Relaxed structures from a DFT study of Pt on Ru's site at the prismatic ⟨a⟩ edge dislocation in Ru (P63/mmc)

They can include metastable forms and reference structures, such as a clean host or a free molecule. Learned potentials proposed many of the starting structures, and made any amorphous part.

The defect in the dipole's cell (PtRu647), relaxed in PBEsol with the first 430 atoms held:
648
Lattice="36.5623 0 0 1.2785 27.9945 0 0 0 8.4954" pbc="T T T"
Ru 24.765 1.202 0.001
Ru 27.54 1.221 0.001
Ru 21.99 1.262 0.001
Ru 30.333 1.317 0.001
Ru 19.19 1.385 0.001
Ru 33.139 1.44 0.001
Ru 16.396 1.511 0.001
Ru 13.59 1.647 0.001
Ru 35.95 1.571 0.001
Ru 10.767 1.772 0.001
Ru 26.142 3.534 0.001
Ru 20.654 3.629 0.001
Ru 23.401 3.554 0.001
Ru 28.887 3.576 0.001
Ru 17.89 3.741 0.001
Ru 31.65 3.666 0.001
Ru 34.426 3.784 0.001
Ru 0.657 3.914 0.001
Ru 15.121 3.865 0.001
Ru 12.313 3.998 0.001
Ru 3.474 4.056 0.001
Ru 9.509 4.143 0.001
Ru 6.395 4.243 0.001
Ru 22.066 5.915 0.001
Ru 24.777 5.869 0.001
Ru 27.488 5.876 0.001
Ru 30.207 5.932 0.001
Ru 19.352 6 0.001
Ru 32.933 6.026 0.001
Ru 16.627 6.112 0.001
Ru 35.669 6.143 0.001
Ru 13.882 6.231 0.001
Ru 1.887 6.271 0.001
Ru 4.671 6.44 0
Ru 8.126 6.424 0.002
Ru 11.076 6.373 0.001
Ru 23.445 8.224 0.001
Ru 26.122 8.202 0.002
Ru 28.802 8.229 0.001
Ru 20.774 8.295 0.001
Ru 31.477 8.304 0.001
Ru 18.115 8.397 0.001
Ru 34.137 8.417 0.001
Ru 15.479 8.521 0.001
Ru 36.764 8.554 0.001
Ru 2.775 8.739 0.001
Ru 12.884 8.674 0.001
Ru 5.314 8.927 0
Ru 10.343 8.872 0.001
Ru 7.816 8.973 0
Ru 24.787 10.545 0.002
Ru 27.44 10.544 0.001
Ru 22.142 10.601 0.001
Ru 30.089 10.6 0.002
Ru 19.509 10.702 0.001
Ru 32.725 10.705 0.001
Ru 16.89 10.828 0.001
Ru 35.343 10.842 0.001
Ru 1.378 11.002 0.001
Ru 14.286 10.968 0.001
Ru 11.699 11.111 0
Ru 23.478 12.915 0.002
Ru 26.106 12.871 0.002
Ru 28.738 12.902 0.002
Ru 20.863 13.015 0.002
Ru 31.356 13.002 0.001
Ru 18.256 13.143 0.001
Ru 33.964 13.14 0.001
Ru 15.657 13.281 0.001
Ru 24.801 15.219 0.002
Ru 27.408 15.195 0.002
Ru 22.201 15.318 0.001
Ru 30.01 15.296 0.002
Ru 32.605 15.429 0.001
Ru 19.609 15.453 0.001
Ru 17.01 15.596 0.001
Ru 26.113 17.502 0.002
Ru 23.556 17.621 0.002
Ru 28.656 17.57 0.002
Ru 31.23 17.734 0.002
Ru 20.979 17.776 0.001
Ru 18.384 17.911 0.001
Ru 24.909 19.923 0.001
Ru 22.401 20.035 0.002
Ru 27.337 19.977 0.003
Ru 29.827 19.96 0.001
Ru 19.825 20.2 0.001
Ru 32.367 20.16 0.001
Ru 17.189 20.329 0.001
Ru 24.338 22.386 0.001
Ru 27.632 22.355 0.001
Ru 30.596 22.431 0.001
Ru 21.509 22.469 0.001
Ru 18.721 22.591 0.001
Ru 26.011 24.479 0.002
Ru 28.972 24.601 0.001
Ru 23.066 24.681 0.001
Ru 20.261 24.809 0.001
Ru 31.834 24.757 0.001
Ru 17.467 24.945 0.001
Ru 24.633 26.893 0.001
Ru 27.444 26.863 0.001
Ru 21.782 27.03 0.001
Ru 30.282 26.962 0.001
Ru 33.114 27.098 0.001
Ru 18.981 27.157 0.001
Ru 16.175 27.292 0.001
Ru 26.152 0.435 2.125
Ru 23.372 0.461 2.125
Ru 28.958 0.516 2.125
Ru 20.559 0.578 2.125
Ru 31.766 0.639 2.125
Ru 17.763 0.703 2.125
Ru 14.957 0.839 2.125
Ru 34.579 0.771 2.125
Ru 12.157 0.965 2.125
Ru 22.014 2.82 2.125
Ru 24.768 2.768 2.125
Ru 27.522 2.782 2.125
Ru 19.245 2.928 2.125
Ru 30.288 2.863 2.125
Ru 16.472 3.05 2.125
Ru 33.07 2.978 2.125
Ru 35.86 3.106 2.125
Ru 2.108 3.243 2.125
Ru 13.678 3.187 2.125
Ru 10.872 3.315 2.124
Ru 4.968 3.399 2.125
Ru 7.934 3.515 2.124
Ru 23.413 5.112 2.125
Ru 26.134 5.093 2.125
Ru 28.861 5.13 2.125
Ru 20.689 5.183 2.125
Ru 31.595 5.213 2.125
Ru 17.957 5.288 2.125
Ru 34.339 5.323 2.125
Ru 0.541 5.446 2.125
Ru 15.217 5.404 2.125
Ru 12.43 5.527 2.125
Ru 3.346 5.568 2.125
Ru 6.318 5.638 2.125
Ru 9.603 5.611 2.124
Ru 24.779 7.427 2.125
Ru 27.469 7.432 2.125
Ru 22.092 7.472 2.125
Ru 30.161 7.484 2.125
Ru 19.414 7.556 2.125
Ru 32.845 7.577 2.125
Ru 16.748 7.666 2.125
Ru 35.508 7.695 2.125
Ru 1.57 7.84 2.125
Ru 14.112 7.795 2.125
Ru 4.108 8.04 2.125
Ru 6.596 8.019 2.122
Ru 11.534 7.96 2.124
Ru 9.025 8.075 2.125
Ru 23.453 9.779 2.125
Ru 26.115 9.755 2.125
Ru 28.778 9.782 2.125
Ru 20.803 9.855 2.125
Ru 31.433 9.858 2.125
Ru 18.169 9.961 2.125
Ru 34.069 9.974 2.125
Ru 15.552 10.085 2.125
Ru 36.681 10.11 2.125
Ru 12.957 10.219 2.124
Ru 2.706 10.267 2.124
Ru 10.38 10.374 2.124
Ru 24.786 12.099 2.125
Ru 27.429 12.095 2.126
Ru 22.152 12.162 2.125
Ru 30.068 12.155 2.125
Ru 19.533 12.269 2.125
Ru 32.691 12.267 2.125
Ru 16.926 12.399 2.125
Ru 35.298 12.409 2.125
Ru 14.328 12.541 2.125
Ru 26.103 14.41 2.126
Ru 28.726 14.444 2.126
Ru 23.483 14.462 2.125
Ru 20.877 14.573 2.125
Ru 31.336 14.554 2.125
Ru 18.28 14.714 2.125
Ru 33.936 14.703 2.125
Ru 15.679 14.852 2.125
Ru 27.396 16.73 2.126
Ru 24.816 16.764 2.125
Ru 29.973 16.85 2.126
Ru 22.238 16.884 2.125
Ru 19.65 17.027 2.125
Ru 32.559 16.998 2.125
Ru 17.046 17.167 2.125
Ru 26.119 19.024 2.126
Ru 23.592 19.123 2.125
Ru 28.622 19.073 2.126
Ru 21.052 19.321 2.125
Ru 31.161 19.262 2.125
Ru 18.457 19.474 2.125
Ru 22.864 21.622 2.125
Ru 25.816 21.575 2.124
Ru 29.276 21.558 2.126
Ru 32.054 21.729 2.125
Ru 20.056 21.765 2.125
Ru 17.312 21.883 2.125
Ru 27.551 23.753 2.124
Ru 24.431 23.853 2.125
Ru 30.466 23.945 2.125
Ru 21.627 23.997 2.125
Ru 18.818 24.131 2.125
Ru 26.044 26.086 2.125
Ru 23.173 26.223 2.125
Ru 28.871 26.155 2.125
Ru 20.35 26.348 2.125
Ru 31.738 26.294 2.125
Ru 17.544 26.485 2.125
Ru 24.765 1.202 4.249
Ru 27.54 1.221 4.249
Ru 21.99 1.262 4.249
Ru 30.333 1.317 4.249
Ru 19.19 1.385 4.249
Ru 33.139 1.44 4.249
Ru 16.396 1.511 4.249
Ru 13.59 1.647 4.249
Ru 35.95 1.571 4.249
Ru 10.767 1.772 4.249
Ru 26.142 3.534 4.249
Ru 20.654 3.629 4.249
Ru 23.401 3.554 4.249
Ru 28.887 3.576 4.249
Ru 17.89 3.741 4.249
Ru 31.65 3.666 4.249
Ru 34.426 3.784 4.249
Ru 0.657 3.914 4.249
Ru 15.121 3.864 4.249
Ru 12.313 3.998 4.249
Ru 3.474 4.056 4.248
Ru 9.509 4.143 4.249
Ru 6.395 4.243 4.249
Ru 22.066 5.915 4.249
Ru 24.777 5.869 4.249
Ru 27.488 5.876 4.249
Ru 30.207 5.932 4.249
Ru 19.352 6 4.249
Ru 32.933 6.026 4.249
Ru 16.627 6.112 4.249
Ru 35.669 6.143 4.249
Ru 13.882 6.231 4.248
Ru 1.887 6.271 4.248
Ru 4.671 6.439 4.248
Ru 8.126 6.424 4.25
Ru 11.076 6.373 4.249
Ru 23.445 8.224 4.249
Ru 26.122 8.202 4.249
Ru 28.802 8.229 4.249
Ru 20.774 8.295 4.249
Ru 31.477 8.304 4.249
Ru 18.115 8.397 4.249
Ru 34.137 8.417 4.249
Ru 15.479 8.521 4.249
Ru 36.764 8.554 4.249
Ru 2.775 8.739 4.248
Ru 12.884 8.674 4.248
Ru 5.314 8.927 4.248
Ru 10.343 8.872 4.249
Ru 7.816 8.973 4.247
Ru 24.787 10.545 4.249
Ru 27.44 10.544 4.249
Ru 22.142 10.601 4.249
Ru 30.089 10.6 4.249
Ru 19.509 10.702 4.249
Ru 32.725 10.705 4.249
Ru 16.89 10.828 4.249
Ru 35.343 10.842 4.249
Ru 1.378 11.002 4.248
Ru 14.286 10.968 4.249
Ru 11.699 11.111 4.248
Ru 23.478 12.915 4.249
Ru 26.106 12.871 4.249
Ru 28.738 12.902 4.249
Ru 20.863 13.015 4.249
Ru 31.356 13.002 4.249
Ru 18.256 13.143 4.249
Ru 33.964 13.14 4.249
Ru 15.657 13.281 4.249
Ru 24.801 15.219 4.25
Ru 27.408 15.195 4.249
Ru 22.201 15.318 4.249
Ru 30.01 15.296 4.249
Ru 32.605 15.429 4.249
Ru 19.609 15.453 4.249
Ru 17.01 15.596 4.249
Ru 26.113 17.502 4.25
Ru 23.556 17.621 4.249
Ru 28.656 17.57 4.25
Ru 31.23 17.734 4.249
Ru 20.979 17.776 4.249
Ru 18.384 17.911 4.249
Ru 24.909 19.923 4.249
Ru 22.401 20.035 4.249
Ru 29.827 19.96 4.249
Ru 19.825 20.2 4.249
Ru 32.367 20.16 4.249
Ru 17.189 20.329 4.249
Ru 24.338 22.386 4.249
Ru 27.632 22.355 4.248
Ru 30.596 22.431 4.249
Ru 21.509 22.469 4.249
Ru 18.721 22.591 4.249
Ru 26.011 24.479 4.25
Ru 28.972 24.601 4.249
Ru 23.066 24.681 4.249
Ru 20.261 24.809 4.249
Ru 31.834 24.757 4.249
Ru 17.467 24.945 4.249
Ru 24.633 26.893 4.249
Ru 27.444 26.863 4.249
Ru 21.782 27.03 4.249
Ru 30.282 26.962 4.249
Ru 33.114 27.098 4.249
Ru 18.981 27.157 4.249
Ru 16.175 27.292 4.249
Ru 27.337 19.977 4.251
Ru 26.152 0.435 6.373
Ru 23.372 0.461 6.373
Ru 28.958 0.516 6.373
Ru 20.559 0.578 6.373
Ru 31.766 0.639 6.373
Ru 17.763 0.703 6.373
Ru 14.957 0.839 6.372
Ru 34.579 0.771 6.373
Ru 12.157 0.965 6.373
Ru 22.014 2.82 6.373
Ru 24.768 2.768 6.373
Ru 27.522 2.782 6.373
Ru 19.245 2.928 6.373
Ru 30.288 2.863 6.373
Ru 16.472 3.05 6.373
Ru 33.07 2.978 6.373
Ru 35.86 3.106 6.372
Ru 2.108 3.243 6.372
Ru 13.678 3.187 6.373
Ru 10.872 3.315 6.372
Ru 4.968 3.399 6.372
Ru 7.934 3.515 6.372
Ru 23.413 5.112 6.373
Ru 26.134 5.093 6.373
Ru 28.861 5.13 6.373
Ru 20.689 5.183 6.373
Ru 31.595 5.213 6.373
Ru 17.957 5.288 6.373
Ru 34.339 5.323 6.372
Ru 0.541 5.446 6.372
Ru 15.217 5.404 6.373
Ru 12.43 5.527 6.373
Ru 3.346 5.568 6.373
Ru 6.318 5.638 6.373
Ru 9.602 5.611 6.372
Ru 24.779 7.427 6.373
Ru 27.469 7.432 6.373
Ru 22.092 7.472 6.373
Ru 30.161 7.484 6.373
Ru 19.414 7.556 6.373
Ru 32.845 7.577 6.372
Ru 16.748 7.666 6.373
Ru 35.508 7.695 6.373
Ru 1.57 7.84 6.373
Ru 14.112 7.795 6.372
Ru 4.108 8.04 6.372
Ru 6.596 8.019 6.37
Ru 11.534 7.96 6.372
Ru 9.025 8.075 6.372
Ru 23.453 9.779 6.373
Ru 26.115 9.755 6.373
Ru 28.778 9.782 6.373
Ru 20.803 9.855 6.373
Ru 31.433 9.858 6.373
Ru 18.169 9.961 6.373
Ru 34.069 9.974 6.373
Ru 15.552 10.085 6.372
Ru 36.681 10.11 6.372
Ru 12.957 10.219 6.372
Ru 2.706 10.267 6.372
Ru 10.38 10.374 6.372
Ru 24.786 12.099 6.373
Ru 27.429 12.095 6.373
Ru 22.152 12.162 6.373
Ru 30.068 12.155 6.373
Ru 19.533 12.269 6.373
Ru 32.691 12.267 6.373
Ru 16.926 12.399 6.372
Ru 35.298 12.409 6.372
Ru 14.328 12.541 6.372
Ru 26.103 14.41 6.373
Ru 28.726 14.444 6.373
Ru 23.483 14.462 6.373
Ru 20.877 14.573 6.373
Ru 31.336 14.554 6.373
Ru 18.28 14.714 6.372
Ru 33.936 14.703 6.373
Ru 15.679 14.852 6.372
Ru 27.396 16.73 6.373
Ru 24.816 16.764 6.373
Ru 29.973 16.85 6.373
Ru 22.238 16.884 6.373
Ru 19.65 17.027 6.373
Ru 32.559 16.998 6.373
Ru 17.046 17.167 6.372
Ru 26.119 19.024 6.374
Ru 23.592 19.123 6.373
Ru 28.622 19.073 6.373
Ru 21.052 19.321 6.373
Ru 31.161 19.262 6.373
Ru 18.457 19.474 6.373
Ru 22.864 21.622 6.372
Ru 25.816 21.575 6.371
Ru 29.276 21.558 6.373
Ru 32.054 21.729 6.372
Ru 20.056 21.765 6.373
Ru 17.312 21.883 6.372
Ru 27.551 23.753 6.372
Ru 24.431 23.853 6.372
Ru 30.466 23.945 6.373
Ru 21.627 23.997 6.372
Ru 18.818 24.131 6.372
Ru 26.044 26.086 6.373
Ru 23.173 26.223 6.373
Ru 28.871 26.155 6.373
Ru 20.35 26.348 6.372
Ru 31.738 26.294 6.373
Ru 17.544 26.485 6.372
Ru 2.203 1.706 0.001
Ru 5.069 1.845 0.001
Ru 7.898 1.91 0.001
Ru 3.964 11.149 0
Ru 9.12 11.231 0.001
Ru 6.54 11.267 0
Ru 36.562 13.296 0.001
Ru 2.599 13.443 0.001
Ru 13.06 13.422 0.001
Ru 10.454 13.532 0.001
Ru 5.21 13.552 0.001
Ru 7.835 13.585 0.001
Ru 35.2 15.59 0.001
Ru 1.245 15.73 0.001
Ru 14.404 15.725 0.001
Ru 3.867 15.841 0.002
Ru 11.785 15.831 0.001
Ru 6.507 15.9 0.001
Ru 9.152 15.895 0.001
Ru 33.816 17.889 0.001
Ru 15.768 18.033 0.001
Ru 36.428 18.024 0.001
Ru 2.5 18.137 0.002
Ru 13.135 18.14 0.001
Ru 5.154 18.21 0.002
Ru 7.826 18.236 0.002
Ru 10.487 18.214 0.001
Ru 34.989 20.304 0.001
Ru 1.09 20.421 0.002
Ru 14.526 20.438 0.001
Ru 3.769 20.51 0.002
Ru 11.847 20.523 0.002
Ru 6.467 20.566 0.002
Ru 9.164 20.566 0.001
Ru 33.399 22.553 0.002
Ru 15.982 22.707 0.001
Ru 36.16 22.677 0.002
Ru 2.342 22.786 0.002
Ru 13.252 22.812 0.002
Ru 5.074 22.875 0.002
Ru 7.805 22.911 0.002
Ru 10.526 22.884 0.002
Ru 34.642 24.894 0.001
Ru 37.429 25.022 0.002
Ru 3.65 25.138 0.002
Ru 14.694 25.067 0.001
Ru 6.416 25.219 0.002
Ru 9.171 25.23 0.002
Ru 11.926 25.176 0.002
Ru 35.923 27.229 0.001
Ru 2.172 27.361 0.002
Ru 13.38 27.417 0.001
Ru 4.98 27.485 0.002
Ru 10.569 27.535 0.001
Ru 7.787 27.563 0.002
Ru 0.826 0.903 2.125
Ru 3.658 1.038 2.125
Ru 6.497 1.135 2.125
Ru 9.308 1.103 2.125
Ru 5.28 10.429 2.124
Ru 7.823 10.494 2.124
Ru 1.33 12.57 2.124
Ru 3.926 12.703 2.125
Ru 11.736 12.677 2.124
Ru 6.529 12.802 2.124
Ru 9.136 12.776 2.125
Ru 36.534 14.858 2.125
Ru 2.58 14.995 2.126
Ru 13.073 14.979 2.125
Ru 5.198 15.094 2.124
Ru 7.83 15.124 2.124
Ru 10.458 15.078 2.126
Ru 35.155 17.156 2.125
Ru 1.208 17.292 2.126
Ru 14.429 17.293 2.125
Ru 3.845 17.395 2.124
Ru 6.496 17.449 2.122
Ru 9.151 17.447 2.123
Ru 11.797 17.392 2.126
Ru 33.733 19.444 2.125
Ru 15.823 19.597 2.125
Ru 36.361 19.582 2.126
Ru 2.456 19.693 2.124
Ru 13.164 19.7 2.126
Ru 5.125 19.762 2.102
Ru 7.825 19.788 2.101
Ru 10.496 19.771 2.123
Ru 34.831 21.856 2.126
Ru 1.004 21.973 2.125
Ru 14.587 21.995 2.126
Ru 3.727 22.067 2.122
Ru 6.449 22.135 2.101
Ru 9.163 22.128 2.122
Ru 11.873 22.081 2.124
Ru 33.283 24.086 2.125
Ru 36.074 24.215 2.126
Ru 2.287 24.333 2.125
Ru 16.049 24.254 2.125
Ru 5.048 24.426 2.124
Ru 10.539 24.443 2.125
Ru 13.286 24.366 2.125
Ru 7.799 24.467 2.124
Ru 34.552 26.429 2.125
Ru 14.749 26.61 2.125
Ru 37.362 26.559 2.126
Ru 3.604 26.683 2.127
Ru 11.95 26.733 2.126
Ru 6.399 26.78 2.126
Ru 9.175 26.795 2.126
Ru 2.203 1.706 4.249
Ru 5.069 1.844 4.249
Ru 7.897 1.909 4.249
Ru 3.964 11.149 4.248
Ru 9.12 11.231 4.248
Ru 6.54 11.268 4.248
Ru 36.562 13.297 4.249
Ru 2.599 13.441 4.249
Ru 13.06 13.422 4.248
Ru 10.455 13.53 4.248
Ru 5.209 13.553 4.248
Ru 7.835 13.586 4.248
Ru 35.2 15.59 4.249
Ru 1.245 15.73 4.249
Ru 14.403 15.726 4.249
Ru 3.871 15.849 4.249
Ru 11.785 15.831 4.249
Ru 6.507 15.898 4.249
Ru 9.148 15.902 4.249
Ru 33.817 17.889 4.249
Ru 15.768 18.034 4.249
Ru 36.428 18.024 4.249
Ru 2.501 18.139 4.249
Ru 13.135 18.139 4.249
Ru 5.148 18.2 4.249
Ru 7.833 18.226 4.249
Ru 10.486 18.215 4.249
Ru 34.988 20.304 4.249
Ru 1.097 20.422 4.25
Ru 14.528 20.438 4.249
Ru 3.757 20.509 4.25
Ru 11.839 20.523 4.249
Pt 6.468 20.567 4.249
Ru 9.176 20.565 4.249
Ru 33.399 22.553 4.249
Ru 15.982 22.707 4.249
Ru 36.161 22.676 4.249
Ru 2.34 22.787 4.25
Ru 13.251 22.811 4.249
Ru 5.068 22.885 4.25
Ru 10.527 22.884 4.25
Ru 34.642 24.893 4.249
Ru 37.43 25.022 4.249
Ru 3.655 25.132 4.25
Ru 14.694 25.067 4.249
Ru 6.416 25.217 4.249
Ru 9.166 25.224 4.25
Ru 11.925 25.176 4.249
Ru 35.924 27.229 4.249
Ru 2.17 27.362 4.249
Ru 13.379 27.417 4.249
Ru 4.981 27.484 4.249
Ru 10.571 27.536 4.249
Ru 7.787 27.563 4.249
Ru 7.812 22.922 4.25
Ru 0.826 0.903 6.373
Ru 3.658 1.038 6.373
Ru 6.497 1.135 6.373
Ru 9.308 1.103 6.373
Ru 5.28 10.429 6.372
Ru 7.823 10.494 6.372
Ru 1.33 12.569 6.373
Ru 3.926 12.703 6.372
Ru 11.736 12.677 6.372
Ru 6.529 12.802 6.372
Ru 9.136 12.776 6.371
Ru 36.534 14.858 6.373
Ru 2.58 14.994 6.372
Ru 13.073 14.979 6.372
Ru 5.198 15.094 6.373
Ru 7.83 15.124 6.374
Ru 10.458 15.078 6.372
Ru 35.155 17.156 6.373
Ru 1.208 17.292 6.373
Ru 14.429 17.293 6.373
Ru 3.845 17.395 6.375
Ru 6.497 17.448 6.376
Ru 9.151 17.447 6.374
Ru 11.797 17.392 6.372
Ru 33.733 19.445 6.373
Ru 15.823 19.597 6.373
Ru 36.361 19.582 6.372
Ru 2.456 19.693 6.375
Ru 13.164 19.7 6.372
Ru 5.125 19.761 6.398
Ru 7.825 19.787 6.398
Ru 10.496 19.771 6.375
Ru 34.831 21.856 6.372
Ru 1.004 21.973 6.374
Ru 14.587 21.994 6.372
Ru 3.727 22.066 6.377
Ru 6.449 22.133 6.398
Ru 9.163 22.127 6.377
Ru 11.873 22.081 6.374
Ru 33.283 24.086 6.373
Ru 36.074 24.215 6.373
Ru 2.287 24.333 6.374
Ru 16.049 24.254 6.373
Ru 5.048 24.425 6.375
Ru 10.539 24.443 6.374
Ru 13.286 24.366 6.373
Ru 7.799 24.466 6.376
Ru 34.552 26.429 6.373
Ru 14.749 26.61 6.373
Ru 37.362 26.559 6.372
Ru 3.604 26.683 6.372
Ru 11.95 26.733 6.372
Ru 6.399 26.78 6.373
Ru 9.175 26.795 6.372

The defect in the perfect supercell (PtRu255), relaxed in PBEsol with the first 38 atoms held:
256
Lattice="21.528 0 0 10.764 18.6438 0 0 0 8.4954" pbc="T T T"
Ru 10.762 1.553 0
Ru 10.762 6.214 0
Ru 9.417 8.544 0
Ru 12.108 8.544 0
Ru 16.144 10.874 0
Ru 26.908 10.874 0
Ru 20.181 13.205 0
Ru 22.872 13.205 0
Ru 21.526 15.535 0
Ru 10.766 3.108 2.124
Ru 10.766 7.769 2.124
Ru 6.729 10.1 2.124
Ru 14.802 10.1 2.124
Ru 18.839 12.43 2.124
Ru 21.53 12.43 2.124
Ru 24.221 12.43 2.124
Ru 20.184 14.761 2.124
Ru 22.875 14.761 2.124
Ru 21.53 17.091 2.124
Ru 10.762 1.553 4.248
Ru 10.762 6.214 4.248
Ru 9.417 8.544 4.248
Ru 12.108 8.544 4.248
Ru 16.144 10.874 4.248
Ru 26.908 10.874 4.248
Ru 20.181 13.205 4.248
Ru 22.872 13.205 4.248
Ru 21.526 15.535 4.248
Ru 10.766 3.108 6.372
Ru 10.766 7.769 6.372
Ru 6.729 10.1 6.372
Ru 14.802 10.1 6.372
Ru 18.839 12.43 6.372
Ru 21.53 12.43 6.372
Ru 24.221 12.43 6.372
Ru 20.184 14.761 6.372
Ru 22.875 14.761 6.372
Ru 21.53 17.091 6.372
Ru 2.707 1.55 0.002
Ru 18.815 1.55 0.003
Ru 5.373 1.552 0.001
Ru 8.074 1.553 0
Ru 13.449 1.553 0.001
Ru 16.149 1.552 0.002
Pt 21.526 1.553 0.003
Ru 4.036 3.885 0.001
Ru 6.726 3.883 0.001
Ru 9.416 3.883 0
Ru 12.107 3.883 0.001
Ru 14.797 3.882 0.001
Ru 17.486 3.884 0.002
Ru 20.173 3.9 0.002
Ru 22.877 3.902 0.002
Ru 5.38 6.215 0.001
Ru 8.071 6.213 0.001
Ru 13.453 6.213 0.001
Ru 16.143 6.215 0.001
Ru 18.837 6.208 0.002
Ru 21.525 6.216 0.002
Ru 24.213 6.209 0.001
Ru 6.726 8.543 0
Ru 14.798 8.544 0.001
Ru 17.488 8.547 0.001
Ru 20.18 8.545 0.001
Ru 22.871 8.545 0.001
Ru 25.564 8.547 0.001
Ru 8.071 10.874 0.001
Ru 10.762 10.874 0.001
Ru 13.453 10.875 0.001
Ru 18.835 10.874 0.001
Ru 21.526 10.874 0.001
Ru 24.217 10.874 0
Ru 9.416 13.204 0.001
Ru 12.108 13.204 0.001
Ru 14.8 13.202 0.001
Ru 17.489 13.205 0.001
Ru 25.563 13.205 0.001
Ru 28.252 13.201 0.001
Ru 10.761 15.533 0.002
Ru 13.45 15.541 0.002
Ru 16.145 15.534 0.001
Ru 18.834 15.535 0.001
Ru 24.217 15.535 0.001
Ru 26.907 15.534 0.002
Ru 29.602 15.541 0.002
Ru 12.118 17.852 0.002
Ru 14.8 17.865 0.002
Ru 17.49 17.866 0.001
Ru 20.18 17.866 0
Ru 22.871 17.866 0.001
Ru 25.561 17.865 0.002
Ru 28.251 17.864 0.001
Ru 30.932 17.851 0.003
Ru 4.042 0.778 2.127
Ru 6.73 0.779 2.124
Ru 9.421 0.777 2.124
Ru 12.11 0.778 2.125
Ru 14.801 0.778 2.124
Ru 17.488 0.777 2.128
Ru 2.695 3.111 2.128
Ru 5.385 3.11 2.126
Ru 8.075 3.108 2.124
Ru 13.456 3.108 2.125
Ru 16.146 3.109 2.126
Ru 18.834 3.111 2.131
Ru 21.529 3.122 2.15
Ru 4.039 5.44 2.126
Ru 6.73 5.439 2.124
Ru 9.421 5.439 2.124
Ru 12.111 5.439 2.124
Ru 14.801 5.439 2.125
Ru 17.491 5.439 2.126
Ru 20.182 5.442 2.128
Ru 22.876 5.443 2.127
Ru 5.384 7.77 2.124
Ru 8.075 7.77 2.124
Ru 13.457 7.77 2.124
Ru 16.147 7.77 2.125
Ru 18.837 7.77 2.124
Ru 21.53 7.773 2.125
Ru 24.222 7.77 2.124
Ru 9.421 10.099 2.124
Ru 12.112 10.1 2.124
Ru 17.493 10.1 2.125
Ru 20.184 10.1 2.125
Ru 22.876 10.1 2.125
Ru 25.566 10.101 2.124
Ru 8.075 12.43 2.124
Ru 10.766 12.43 2.125
Ru 13.457 12.43 2.124
Ru 16.148 12.43 2.125
Ru 26.911 12.429 2.125
Ru 9.421 14.759 2.127
Ru 12.111 14.759 2.126
Ru 14.802 14.759 2.124
Ru 17.494 14.76 2.125
Ru 25.566 14.76 2.125
Ru 28.257 14.759 2.124
Ru 10.765 17.087 2.131
Ru 13.458 17.088 2.128
Ru 16.151 17.09 2.125
Ru 18.839 17.091 2.125
Ru 24.22 17.091 2.125
Ru 26.908 17.089 2.125
Ru 29.6 17.088 2.128
Ru 1.358 0.772 2.15
Ru 20.172 0.771 2.151
Ru 2.695 1.551 4.25
Ru 5.381 1.553 4.249
Ru 8.073 1.553 4.248
Ru 13.451 1.552 4.249
Ru 16.142 1.552 4.25
Ru 18.827 1.55 4.249
Ru 4.035 3.884 4.249
Ru 6.727 3.884 4.249
Ru 9.416 3.883 4.248
Ru 12.107 3.883 4.248
Ru 14.796 3.883 4.249
Ru 20.179 3.89 4.25
Ru 5.381 6.215 4.249
Ru 8.071 6.214 4.248
Ru 13.452 6.214 4.248
Ru 16.142 6.215 4.249
Ru 18.834 6.215 4.25
Ru 21.525 6.218 4.249
Ru 24.217 6.215 4.248
Ru 6.726 8.544 4.248
Ru 14.798 8.544 4.248
Ru 17.488 8.546 4.249
Ru 20.179 8.546 4.249
Ru 22.872 8.546 4.249
Ru 25.563 8.546 4.248
Ru 8.071 10.874 4.248
Ru 10.762 10.874 4.248
Ru 13.453 10.874 4.248
Ru 18.835 10.875 4.248
Ru 21.526 10.874 4.248
Ru 24.217 10.874 4.248
Ru 9.416 13.203 4.249
Ru 12.108 13.203 4.249
Ru 14.799 13.203 4.249
Ru 17.49 13.204 4.248
Ru 25.562 13.204 4.248
Ru 28.253 13.203 4.249
Ru 10.762 15.534 4.25
Ru 13.454 15.534 4.25
Ru 16.145 15.534 4.249
Ru 18.835 15.535 4.248
Ru 24.216 15.535 4.248
Ru 26.907 15.533 4.249
Ru 29.598 15.534 4.25
Ru 12.112 17.862 4.25
Ru 14.801 17.864 4.249
Ru 17.491 17.866 4.249
Ru 20.18 17.866 4.248
Ru 22.871 17.866 4.248
Ru 25.56 17.866 4.249
Ru 28.25 17.864 4.25
Ru 21.525 1.553 4.251
Ru 17.488 3.884 4.25
Ru 22.872 3.89 4.25
Ru 30.938 17.861 4.25
Ru 1.358 0.772 6.349
Ru 21.529 3.122 6.349
Ru 4.042 0.778 6.371
Ru 6.73 0.779 6.373
Ru 9.421 0.778 6.372
Ru 12.11 0.777 6.372
Ru 14.801 0.778 6.374
Ru 17.489 0.777 6.372
Ru 20.172 0.771 6.35
Ru 2.696 3.111 6.369
Ru 5.385 3.11 6.372
Ru 8.075 3.108 6.372
Ru 13.456 3.108 6.373
Ru 16.146 3.109 6.372
Ru 18.835 3.11 6.371
Ru 4.039 5.44 6.372
Ru 6.73 5.439 6.372
Ru 9.421 5.439 6.372
Ru 12.111 5.439 6.372
Ru 14.802 5.439 6.373
Ru 17.491 5.439 6.372
Ru 20.182 5.442 6.372
Ru 22.877 5.444 6.37
Ru 5.384 7.77 6.372
Ru 8.075 7.77 6.372
Ru 13.457 7.769 6.372
Ru 16.147 7.77 6.373
Ru 18.837 7.77 6.374
Ru 21.529 7.773 6.373
Ru 24.222 7.77 6.373
Ru 9.42 10.1 6.372
Ru 12.112 10.1 6.372
Ru 17.493 10.1 6.372
Ru 20.184 10.1 6.372
Ru 22.876 10.1 6.372
Ru 25.567 10.101 6.372
Ru 8.074 12.43 6.373
Ru 10.766 12.43 6.373
Ru 13.457 12.43 6.373
Ru 16.148 12.43 6.372
Ru 26.911 12.43 6.372
Ru 9.42 14.76 6.373
Ru 12.111 14.759 6.372
Ru 14.802 14.759 6.374
Ru 17.493 14.76 6.372
Ru 25.566 14.76 6.372
Ru 28.257 14.759 6.374
Ru 10.765 17.088 6.37
Ru 13.459 17.089 6.372
Ru 16.15 17.09 6.373
Ru 18.839 17.091 6.372
Ru 24.22 17.091 6.372
Ru 26.908 17.089 6.373
Ru 29.6 17.088 6.372
